Relaxed structures from a DFT study of Mo substituting for Si at the (112)[1-10] symmetric tilt grain boundary in C11b MoSi2

They can include metastable forms and reference structures, such as a clean host or a free molecule. Learned potentials proposed many of the starting structures, and made any amorphous part.

A bicrystal and its third vector (Mo57Si111), relaxed in r2SCAN:
168
Lattice="9.056 0 0 4.528 9.0347 0 0 0 28.2207" pbc="T T T"
Mo 1.132 0.516 0
Mo 5.66 0.516 0
Mo 5.66 5.033 0
Mo 10.188 5.033 0
Si 3.396 4.015 1.13
Si 7.924 4.015 1.13
Si 7.923 8.532 1.13
Si 12.453 8.532 1.13
Si 5.66 2.734 1.343
Si 10.188 2.734 1.343
Si 5.66 7.251 1.343
Si 10.188 7.251 1.343
Mo 3.396 1.692 2.201
Mo 7.924 1.692 2.2
Mo 3.396 6.21 2.2
Mo 7.924 6.21 2.2
Si 1.132 0.559 2.749
Si 5.66 0.558 2.745
Si 5.66 5.076 2.747
Si 10.188 5.075 2.745
Si 3.396 3.955 3.555
Si 7.923 3.955 3.555
Si 7.923 8.473 3.556
Si 12.452 8.473 3.556
Mo 5.66 2.82 4.089
Mo 10.188 2.819 4.09
Mo 5.66 7.337 4.091
Mo 10.188 7.337 4.089
Si 3.395 1.7 4.743
Si 7.924 1.7 4.743
Si 3.395 6.218 4.741
Si 7.924 6.218 4.741
Si 1.131 0.553 5.424
Si 5.66 0.55 5.41
Si 5.66 5.068 5.413
Si 10.188 5.068 5.41
Mo 3.395 3.952 6.087
Mo 7.924 3.952 6.087
Mo 7.923 8.471 6.088
Mo 12.452 8.471 6.088
Si 5.659 2.831 6.701
Si 10.187 2.832 6.702
Si 5.659 7.349 6.698
Si 10.187 7.35 6.702
Si 3.396 1.681 7.395
Si 7.922 1.68 7.394
Si 3.396 6.204 7.397
Si 7.923 6.204 7.397
Mo 1.131 0.564 8.029
Mo 5.659 0.563 8.011
Mo 5.659 5.078 8.009
Mo 10.187 5.08 8.011
Si 3.4 3.968 8.686
Si 7.919 3.968 8.686
Si 7.918 8.488 8.698
Si 12.457 8.488 8.698
Si 10.187 2.791 9.32
Si 5.659 7.343 9.321
Si 5.659 2.815 9.357
Si 10.187 7.33 9.351
Mo 3.389 1.697 10.01
Mo 7.93 1.697 10.011
Mo 3.396 6.22 10.002
Mo 7.923 6.22 10.002
Si 5.659 0.549 10.539
Si 10.187 5.082 10.539
Si 5.66 5.092 10.562
Si 1.131 0.571 10.701
Si 3.402 3.96 11.342
Si 7.917 3.96 11.342
Si 7.909 8.475 11.355
Si 12.465 8.475 11.355
Mo 5.659 2.813 11.881
Mo 10.187 2.867 11.897
Mo 5.659 7.272 11.875
Mo 10.187 7.336 11.897
Si 3.371 1.73 12.704
Si 7.947 1.73 12.705
Si 3.364 6.272 12.754
Si 7.954 6.272 12.754
Si 5.659 0.507 12.953
Si 5.659 4.99 12.973
Si 10.187 5.036 12.974
Mo 1.131 1.516 14.11
Mo 3.353 4.004 14.11
Mo 7.965 4.004 14.11
Si 5.659 8.158 14.11
Mo 8.054 8.485 14.11
Mo 12.32 8.486 14.11
Si 5.659 4.991 15.248
Si 10.187 5.036 15.247
Si 5.659 0.507 15.268
Si 3.371 1.73 15.516
Si 7.947 1.73 15.516
Si 3.364 6.272 15.466
Si 7.954 6.272 15.466
Mo 5.659 2.813 16.339
Mo 10.187 2.867 16.324
Mo 5.659 7.273 16.345
Mo 10.187 7.337 16.324
Si 3.402 3.96 16.879
Si 7.917 3.96 16.879
Si 7.909 8.475 16.865
Si 12.465 8.475 16.865
Si 1.131 0.572 17.52
Si 5.659 0.549 17.681
Si 5.66 5.092 17.658
Si 10.188 5.082 17.682
Mo 3.389 1.697 18.21
Mo 7.93 1.697 18.21
Mo 3.396 6.22 18.219
Mo 7.923 6.22 18.219
Si 5.659 2.815 18.863
Si 10.187 2.791 18.901
Si 5.66 7.343 18.9
Si 10.187 7.33 18.87
Si 3.4 3.968 19.534
Si 7.919 3.968 19.534
Si 7.918 8.488 19.522
Si 12.457 8.488 19.522
Mo 1.132 0.565 20.191
Mo 5.66 0.564 20.21
Mo 5.66 5.078 20.212
Mo 10.188 5.081 20.21
Si 3.397 1.681 20.826
Si 7.923 1.681 20.826
Si 3.396 6.204 20.824
Si 7.923 6.204 20.824
Si 5.66 2.832 21.52
Si 10.188 2.833 21.518
Si 5.66 7.35 21.523
Si 10.188 7.35 21.518
Mo 3.395 3.952 22.134
Mo 7.924 3.952 22.134
Mo 7.923 8.471 22.133
Mo 12.452 8.471 22.133
Si 1.132 0.553 22.796
Si 5.66 0.55 22.81
Si 5.66 5.068 22.808
Si 10.188 5.068 22.81
Si 3.395 1.701 23.478
Si 7.924 1.701 23.478
Si 3.395 6.218 23.479
Si 7.924 6.218 23.479
Mo 5.66 2.82 24.132
Mo 10.188 2.819 24.13
Mo 5.66 7.337 24.13
Mo 10.188 7.337 24.131
Si 3.396 3.955 24.665
Si 7.924 3.955 24.665
Si 7.923 8.473 24.664
Si 12.452 8.473 24.664
Si 1.132 0.559 25.472
Si 5.66 0.558 25.475
Si 5.66 5.076 25.474
Si 10.188 5.075 25.475
Mo 3.396 1.692 26.02
Mo 7.924 1.692 26.02
Mo 3.396 6.21 26.02
Mo 7.924 6.21 26.02
Si 5.66 2.734 26.877
Si 10.188 2.734 26.877
Si 5.66 7.251 26.878
Si 10.188 7.251 26.878
Si 3.396 4.015 27.091
Si 7.924 4.015 27.091
Si 7.923 8.532 27.09
Si 12.453 8.532 27.09
